Relaxed structures from a DFT study of S on As's site at the Ga core of the 30° Shockley partial in GaAs (F-43m)

They can include metastable forms and reference structures, such as a clean host or a free molecule. Learned potentials proposed many of the starting structures, and made any amorphous part.

The defect in the dipole's cell (As287Ga288S, charge +1), relaxed in r2SCAN:
576
Lattice="21.4436 -19.6645 0.9696 20.3312 19.6645 -0.8532 0 0 16.0337" pbc="T T T"
As 12.493 9.41 -0.361
Ga 28.722 10.222 -0.286
As 17.195 6.135 -0.185
As 24.15 6.122 -0.151
Ga 19.516 6.941 -0.151
Ga 26.454 6.937 -0.203
As 19.488 9.395 -0.165
As 26.425 9.388 -0.208
Ga 14.825 10.225 -0.242
Ga 21.805 10.206 -0.158
As 14.848 12.694 -0.219
Ga 24.116 13.477 -0.151
As 21.912 2.851 -0.071
Ga 17.26 3.683 -0.118
Ga 24.215 3.671 -0.095
As 21.806 12.661 -0.124
Ga 17.186 13.489 -0.139
As 17.249 15.947 -0.052
As 24.138 15.931 -0.076
Ga 22.026 0.4 0.047
Ga 19.582 16.78 -0.025
As 12.969 -0.457 0.142
Ga 15.215 0.414 0.053
Ga 26.859 -2.857 0.241
Ga 12.988 -2.918 0.288
As 29.291 -6.939 0.404
As 31.636 -3.594 0.403
Ga 10.73 -6.306 0.47
Ga 31.617 -6.076 0.5
As 10.758 -3.897 0.477
As 8.393 -7.009 0.596
Ga 6.101 -2.902 0.72
Ga 33.982 -2.81 0.862
As 6.139 -0.428 0.859
Ga 3.902 0.444 0.966
As 41.205 -0.419 1.088
As 34.135 -0.365 1.248
Ga 38.916 0.422 1.156
As 4.22 2.885 1.204
Ga 6.582 3.687 1.268
As 6.636 6.144 1.369
Ga 34.479 3.757 1.514
As 34.527 6.195 1.536
Ga 8.981 6.928 1.557
Ga 11.326 10.25 1.618
As 11.427 2.809 1.683
As 32.184 3.001 1.683
As 13.688 6.132 1.72
Ga 29.907 6.994 1.674
As 29.892 9.432 1.694
As 9.582 -0.623 1.765
Ga 13.743 3.675 1.798
As 27.621 6.134 1.792
Ga 16.015 6.95 1.802
As 15.997 9.41 1.777
As 22.961 9.389 1.842
Ga 18.325 10.214 1.835
Ga 25.27 10.201 1.805
As 25.263 12.653 1.835
As 18.432 2.858 1.911
As 25.381 2.855 1.912
Ga 20.745 3.671 1.921
Ga 27.675 3.68 1.855
As 20.679 6.124 1.862
Ga 22.991 6.936 1.854
As 18.337 12.672 1.869
Ga 20.659 13.488 1.889
As 23.222 -0.42 2.049
As 30.037 -0.41 1.963
Ga 25.522 0.404 2.011
As 20.707 15.945 1.972
Ga 23.025 16.775 1.955
As 16.279 -0.415 2.114
Ga 11.766 0.395 2.076
Ga 18.577 0.409 2.071
As 18.728 -16.783 2.208
Ga 21.045 -15.954 2.174
As 21.044 -3.684 2.191
Ga 16.41 -2.868 2.217
Ga 23.355 -2.87 2.193
As 21.107 -13.5 2.251
Ga 16.5 -12.664 2.313
Ga 23.428 -12.683 2.261
As 16.503 -10.216 2.335
As 23.45 -10.227 2.29
Ga 18.813 -9.403 2.291
Ga 25.774 -9.415 2.333
As 18.79 -6.951 2.274
As 25.766 -6.958 2.307
Ga 21.102 -6.137 2.258
As 14.117 -3.704 2.307
As 28.049 -3.681 2.288
Ga 30.366 -2.823 2.328
Ga 14.157 -6.158 2.352
Ga 28.09 -6.137 2.38
Ga 9.557 -3.012 2.408
Ga 32.154 0.665 2.382
As 30.448 -10.26 2.485
Ga 11.876 -9.44 2.468
As 11.862 -6.999 2.496
As 32.79 -6.937 2.537
Ga 7.235 -6.203 2.616
As 7.251 -3.758 2.67
Ga 7.492 0.413 2.747
Ga 35.129 -6.149 2.751
As 35.186 -3.689 2.835
Ga 37.543 -2.888 2.93
As 2.824 -0.424 2.971
Ga 0.54 0.424 3.029
As 37.78 -0.435 3.14
Ga 35.503 0.381 3.226
As 7.795 2.827 3.26
As 35.616 2.863 3.459
Ga 10.17 3.585 3.609
As 10.163 6.071 3.594
Ga 33.377 6.992 3.563
As 12.493 9.405 3.649
Ga 31.076 3.852 3.699
As 31.049 6.264 3.684
Ga 12.492 6.93 3.699
Ga 28.737 10.22 3.721
As 14.927 2.855 3.845
As 28.838 2.862 3.846
As 17.187 6.13 3.824
Ga 26.463 6.948 3.802
As 19.488 9.395 3.841
As 26.432 9.399 3.798
Ga 14.824 10.22 3.772
Ga 21.806 10.21 3.85
As 14.845 12.685 3.798
As 21.917 2.854 3.935
Ga 17.252 3.674 3.894
Ga 24.218 3.671 3.911
As 24.159 6.124 3.855
Ga 19.511 6.94 3.858
As 21.815 12.668 3.882
Ga 17.178 13.488 3.876
Ga 24.13 13.487 3.856
As 24.18 15.946 3.928
Ga 22.064 0.403 4.045
Ga 28.906 0.383 3.987
As 17.232 15.945 3.966
Ga 19.562 16.776 3.99
As 19.769 -0.416 4.065
As 26.625 -0.423 4.061
Ga 15.058 0.41 4.088
As 22.182 -16.781 4.172
Ga 17.578 -15.955 4.23
Ga 24.513 -15.951 4.184
As 17.579 -3.689 4.218
As 24.529 -3.692 4.222
Ga 19.88 -2.868 4.186
As 12.733 -0.436 4.198
As 17.64 -13.5 4.299
As 24.584 -13.497 4.269
Ga 19.952 -12.679 4.264
Ga 26.916 -12.685 4.332
As 19.966 -10.224 4.292
Ga 22.283 -9.409 4.29
As 15.329 -6.963 4.341
As 22.265 -6.955 4.272
Ga 17.632 -6.14 4.28
Ga 24.585 -6.145 4.296
Ga 12.941 -2.885 4.3
Ga 26.845 -2.867 4.255
As 13.051 -10.239 4.439
As 26.95 -10.224 4.352
Ga 15.35 -9.41 4.352
As 29.296 -6.935 4.409
As 31.656 -3.586 4.4
Ga 29.283 -9.409 4.461
Ga 10.672 -6.144 4.488
Ga 31.624 -6.07 4.501
As 10.638 -3.664 4.5
As 8.385 -6.996 4.604
Ga 6.169 -2.903 4.721
Ga 34.033 -2.846 4.846
As 6.408 -0.438 4.817
Ga 4.082 0.417 4.937
Ga 32.251 0.651 4.865
As 41.148 -0.424 5.124
Ga 38.866 0.422 5.195
As 4.246 2.873 5.202
As 34.376 -0.43 5.26
Ga 6.596 3.676 5.261
As 6.646 6.138 5.366
Ga 34.505 3.757 5.485
As 34.536 6.195 5.545
As 32.226 2.974 5.642
Ga 8.986 6.928 5.558
Ga 11.326 10.253 5.624
As 11.385 2.785 5.714
As 13.676 6.114 5.734
Ga 29.902 7.003 5.716
As 29.891 9.439 5.718
Ga 13.723 3.65 5.816
Ga 27.666 3.686 5.831
As 27.616 6.14 5.802
Ga 16.008 6.938 5.813
As 15.995 9.399 5.788
As 22.959 9.387 5.849
Ga 18.324 10.207 5.842
Ga 25.269 10.196 5.814
As 25.257 12.646 5.848
As 18.438 2.859 5.916
As 25.374 2.855 5.923
Ga 20.749 3.671 5.928
As 20.681 6.124 5.868
Ga 22.993 6.934 5.859
As 18.342 12.665 5.874
Ga 20.663 13.486 5.894
Ga 23.033 16.781 5.949
As 30.242 -0.35 5.953
Ga 18.596 0.409 6.042
As 20.716 15.944 5.97
As 16.304 -0.42 6.061
As 23.195 -0.422 6.079
Ga 25.484 0.403 6.053
As 18.715 -16.783 6.218
Ga 21.033 -15.951 6.186
As 21.04 -3.686 6.206
Ga 16.412 -2.872 6.211
Ga 23.351 -2.872 6.206
As 21.102 -13.498 6.26
Ga 16.505 -12.662 6.318
Ga 23.423 -12.675 6.271
As 16.505 -10.215 6.348
As 23.45 -10.22 6.298
Ga 18.813 -9.402 6.302
Ga 25.777 -9.407 6.344
As 18.788 -6.951 6.289
As 25.775 -6.948 6.315
Ga 14.162 -6.162 6.347
Ga 21.1 -6.138 6.27
As 14.12 -3.71 6.285
As 28.072 -3.661 6.29
Ga 30.393 -2.783 6.314
Ga 11.626 0.384 6.272
Ga 11.877 -9.446 6.444
As 11.866 -7.005 6.438
Ga 28.102 -6.123 6.384
As 30.449 -10.26 6.49
As 32.788 -6.934 6.545
Ga 7.228 -6.217 6.634
Ga 9.523 -3.01 6.625
As 7.225 -3.776 6.714
Ga 35.127 -6.152 6.769
As 35.177 -3.691 6.865
As 2.862 -0.416 6.915
Ga 7.348 0.434 6.946
Ga 37.528 -2.881 6.95
Ga 0.573 0.424 6.992
As 37.711 -0.422 7.196
As 9.515 -0.616 7.254
Ga 35.428 0.45 7.313
As 7.758 2.853 7.288
As 35.601 2.903 7.478
Ga 10.148 3.603 7.631
As 10.154 6.083 7.606
Ga 33.373 6.991 7.57
Ga 31.082 3.723 7.679
As 31.073 6.175 7.684
Ga 12.488 6.933 7.708
As 12.493 9.409 7.656
Ga 28.723 10.22 7.734
As 28.811 2.888 7.844
As 17.195 6.135 7.832
Ga 26.456 6.936 7.814
As 26.426 9.387 7.809
Ga 14.827 10.217 7.782
As 14.854 12.682 7.807
Ga 29.001 0.447 7.916
As 14.948 2.853 7.852
As 21.913 2.851 7.947
Ga 17.26 3.683 7.899
Ga 24.217 3.67 7.922
As 24.15 6.122 7.866
Ga 19.516 6.941 7.865
As 19.488 9.395 7.851
Ga 21.805 10.206 7.858
As 21.805 12.661 7.892
Ga 17.189 13.484 7.881
Ga 24.116 13.477 7.865
As 24.137 15.931 7.939
As 26.706 -0.41 8.039
As 17.256 15.942 7.961
Ga 19.587 16.779 7.994
As 19.727 -0.415 8.084
Ga 15.215 0.414 8.07
Ga 22.029 0.4 8.067
As 22.19 -16.782 8.171
Ga 17.58 -15.953 8.244
Ga 24.521 -15.954 8.182
As 17.562 -3.685 8.229
As 24.541 -3.684 8.228
Ga 19.866 -2.866 8.196
As 12.969 -0.457 8.159
As 17.64 -13.498 8.309
As 24.587 -13.499 8.268
Ga 19.952 -12.679 8.274
Ga 26.922 -12.695 8.334
As 19.97 -10.224 8.301
Ga 22.286 -9.407 8.3
As 22.273 -6.952 8.28
Ga 17.62 -6.138 8.291
Ga 24.593 -6.139 8.303
Ga 12.988 -2.918 8.305
Ga 26.859 -2.857 8.254
As 13.03 -10.224 8.449
As 26.951 -10.231 8.358
Ga 15.338 -9.411 8.361
As 15.313 -6.96 8.353
As 29.292 -6.938 8.418
As 31.636 -3.588 8.408
Ga 29.283 -9.413 8.467
Ga 10.73 -6.307 8.487
Ga 31.619 -6.073 8.509
As 10.758 -3.897 8.493
As 8.393 -7.011 8.614
Ga 6.101 -2.902 8.736
Ga 33.991 -2.829 8.855
As 6.138 -0.428 8.875
Ga 3.901 0.444 8.982
As 41.213 -0.422 9.12
Ga 38.924 0.417 9.175
As 4.22 2.886 9.22
As 34.172 -0.385 9.285
Ga 6.583 3.688 9.284
As 6.637 6.146 9.386
Ga 34.487 3.741 9.52
As 34.53 6.182 9.556
Ga 8.982 6.93 9.574
Ga 11.328 10.252 9.634
As 11.427 2.809 9.7
As 32.191 2.988 9.701
As 13.689 6.131 9.737
Ga 29.91 6.987 9.696
As 29.893 9.428 9.715
As 9.581 -0.622 9.78
Ga 13.743 3.674 9.814
As 27.621 6.134 9.811
Ga 16.016 6.946 9.821
As 16 9.404 9.799
Ga 25.27 10.201 9.821
As 18.432 2.858 9.927
As 25.383 2.855 9.931
Ga 20.744 3.671 9.938
Ga 27.677 3.68 9.871
As 20.679 6.124 9.878
Ga 22.991 6.936 9.87
As 22.961 9.389 9.859
Ga 18.327 10.21 9.853
As 18.342 12.668 9.887
As 25.263 12.652 9.851
Ga 20.663 13.485 9.907
As 30.05 -0.398 9.983
Ga 25.528 0.404 10.034
As 20.712 15.942 9.99
Ga 23.029 16.774 9.973
As 16.278 -0.415 10.131
As 23.227 -0.419 10.07
Ga 11.765 0.395 10.092
Ga 18.576 0.409 10.087
As 18.728 -16.788 10.223
Ga 21.044 -15.955 10.192
As 21.045 -3.684 10.208
Ga 16.409 -2.868 10.234
Ga 23.356 -2.87 10.211
As 21.107 -13.501 10.267
Ga 16.5 -12.668 10.327
Ga 23.428 -12.682 10.278
As 23.451 -10.226 10.306
Ga 18.812 -9.404 10.308
Ga 25.776 -9.413 10.35
As 18.79 -6.953 10.291
As 25.769 -6.955 10.324
Ga 21.102 -6.137 10.275
As 14.117 -3.705 10.324
As 28.052 -3.677 10.303
Ga 30.366 -2.812 10.327
As 16.503 -10.22 10.352
Ga 14.156 -6.158 10.369
Ga 28.094 -6.134 10.394
Ga 9.557 -3.011 10.424
Ga 32.194 0.639 10.354
As 30.449 -10.257 10.501
Ga 11.875 -9.442 10.484
As 11.862 -7 10.513
As 32.793 -6.931 10.55
Ga 7.234 -6.202 10.632
As 7.251 -3.758 10.686
Ga 35.133 -6.155 10.774
As 35.201 -3.679 10.841
Ga 7.493 0.414 10.762
Ga 37.564 -2.901 10.948
As 2.832 -0.425 10.991
Ga 0.551 0.424 11.05
As 37.786 -0.446 11.181
Ga 35.519 0.382 11.22
As 7.796 2.827 11.276
As 35.607 2.851 11.491
Ga 10.171 3.586 11.626
As 10.164 6.072 11.611
Ga 33.377 6.99 11.575
Ga 31.085 3.832 11.721
As 31.054 6.247 11.705
Ga 12.492 6.929 11.716
As 12.494 9.406 11.665
Ga 28.736 10.222 11.736
As 17.189 6.127 11.842
Ga 26.462 6.948 11.819
As 26.431 9.399 11.815
Ga 14.825 10.218 11.791
As 14.848 12.686 11.818
As 14.926 2.854 11.862
As 28.841 2.862 11.867
Ga 17.252 3.672 11.911
Ga 24.217 3.672 11.928
As 24.158 6.125 11.872
Ga 19.511 6.938 11.875
As 19.49 9.394 11.859
Ga 21.808 10.209 11.867
As 21.817 12.666 11.9
Ga 17.184 13.481 11.895
Ga 24.132 13.486 11.873
As 24.182 15.946 11.945
Ga 28.928 0.386 12.017
As 21.917 2.854 11.952
As 17.242 15.938 11.986
Ga 19.571 16.773 12.008
As 19.768 -0.417 12.082
As 26.644 -0.42 12.085
Ga 15.057 0.41 12.104
Ga 22.062 0.404 12.061
As 22.187 -16.78 12.188
Ga 17.583 -15.968 12.248
Ga 24.517 -15.949 12.2
As 17.578 -3.69 12.235
As 24.533 -3.691 12.239
Ga 19.879 -2.868 12.203
As 12.732 -0.436 12.215
As 17.636 -13.509 12.315
As 24.586 -13.495 12.285
Ga 19.95 -12.684 12.28
Ga 26.92 -12.682 12.349
As 19.965 -10.228 12.309
Ga 22.282 -9.41 12.307
As 22.266 -6.955 12.288
Ga 17.632 -6.141 12.297
Ga 24.587 -6.144 12.313
Ga 12.941 -2.885 12.317
Ga 26.85 -2.865 12.273
As 26.954 -10.219 12.368
Ga 15.349 -9.411 12.367
As 15.328 -6.964 12.358
As 29.302 -6.924 12.426
As 31.65 -3.563 12.418
As 13.05 -10.241 12.455
Ga 29.289 -9.403 12.477
Ga 10.671 -6.143 12.504
Ga 31.637 -6.067 12.518
As 10.637 -3.663 12.517
As 8.384 -6.995 12.621
Ga 6.171 -2.903 12.738
As 6.414 -0.438 12.834
Ga 32.277 0.637 12.841
Ga 34.033 -2.891 12.852
Ga 4.089 0.418 12.954
As 41.156 -0.426 13.144
Ga 38.88 0.431 13.216
As 4.25 2.874 13.219
S 34.412 -0.429 13.26
Ga 6.599 3.678 13.277
As 6.648 6.139 13.382
Ga 34.501 3.773 13.504
As 34.535 6.204 13.561
Ga 8.988 6.93 13.575
Ga 11.328 10.253 13.641
As 11.385 2.785 13.731
As 32.242 2.949 13.672
Ga 29.9 7.004 13.729
As 29.89 9.439 13.732
Ga 13.723 3.65 13.832
As 13.676 6.114 13.751
As 27.615 6.14 13.818
Ga 16.008 6.936 13.83
As 15.997 9.398 13.805
Ga 25.269 10.197 13.831
As 18.438 2.858 13.933
As 25.373 2.856 13.939
Ga 20.748 3.671 13.945
Ga 27.665 3.687 13.851
As 20.681 6.123 13.885
Ga 22.992 6.935 13.876
As 22.96 9.387 13.867
Ga 18.325 10.205 13.86
As 25.257 12.646 13.866
As 18.344 12.663 13.893
Ga 20.665 13.485 13.911
As 30.282 -0.357 13.985
As 20.719 15.942 13.99
Ga 23.036 16.781 13.967
As 16.303 -0.421 14.077
As 23.195 -0.423 14.094
Ga 18.594 0.409 14.059
Ga 25.484 0.404 14.069
As 18.723 -16.779 14.238
Ga 21.043 -15.948 14.203
As 21.041 -3.686 14.223
Ga 16.411 -2.873 14.227
Ga 23.351 -2.872 14.223
As 21.104 -13.496 14.278
Ga 16.508 -12.662 14.334
Ga 23.425 -12.673 14.288
As 23.452 -10.218 14.315
Ga 18.813 -9.402 14.319
As 18.788 -6.951 14.305
As 25.777 -6.947 14.332
Ga 21.1 -6.138 14.287
As 14.119 -3.71 14.302
As 28.075 -3.66 14.309
Ga 11.626 0.384 14.289
As 16.505 -10.215 14.364
Ga 25.779 -9.405 14.361
Ga 14.161 -6.162 14.363
Ga 28.105 -6.122 14.404
Ga 30.396 -2.79 14.355
As 30.451 -10.257 14.507
Ga 11.876 -9.444 14.458
As 11.865 -7.004 14.453
As 32.786 -6.93 14.564
Ga 9.524 -3.009 14.642
Ga 7.228 -6.215 14.651
As 7.226 -3.775 14.732
Ga 35.12 -6.136 14.776
As 35.172 -3.654 14.89
As 2.869 -0.417 14.93
Ga 37.536 -2.881 14.963
Ga 0.582 0.425 15.008
Ga 7.35 0.434 14.964
As 37.689 -0.419 15.19
As 9.516 -0.616 15.273
As 7.758 2.854 15.305
Ga 35.424 0.477 15.374
As 35.598 2.923 15.493
Ga 10.149 3.604 15.648
As 10.154 6.084 15.622
Ga 33.368 6.999 15.588
Ga 31.079 3.726 15.702
As 31.07 6.177 15.694
Ga 12.488 6.934 15.724
Ga 29.006 0.445 15.94
As 14.948 2.853 15.869
As 28.81 2.885 15.86
As 19.725 -0.415 16.099
As 26.706 -0.41 16.05
As 22.194 -16.781 16.189
Ga 24.525 -15.953 16.199
As 17.562 -3.685 16.245
As 24.542 -3.684 16.244
Ga 19.866 -2.866 16.212
Ga 17.589 -15.949 16.262
As 17.64 -13.495 16.327
As 24.588 -13.499 16.285
Ga 19.953 -12.677 16.292
As 19.97 -10.223 16.318
Ga 22.287 -9.407 16.317
As 22.273 -6.952 16.296
Ga 17.62 -6.138 16.307
Ga 24.593 -6.138 16.32
Ga 26.923 -12.695 16.351
As 26.951 -10.231 16.375
Ga 15.338 -9.41 16.377
As 15.313 -6.959 16.369
As 13.028 -10.219 16.464
Ga 29.283 -9.414 16.485
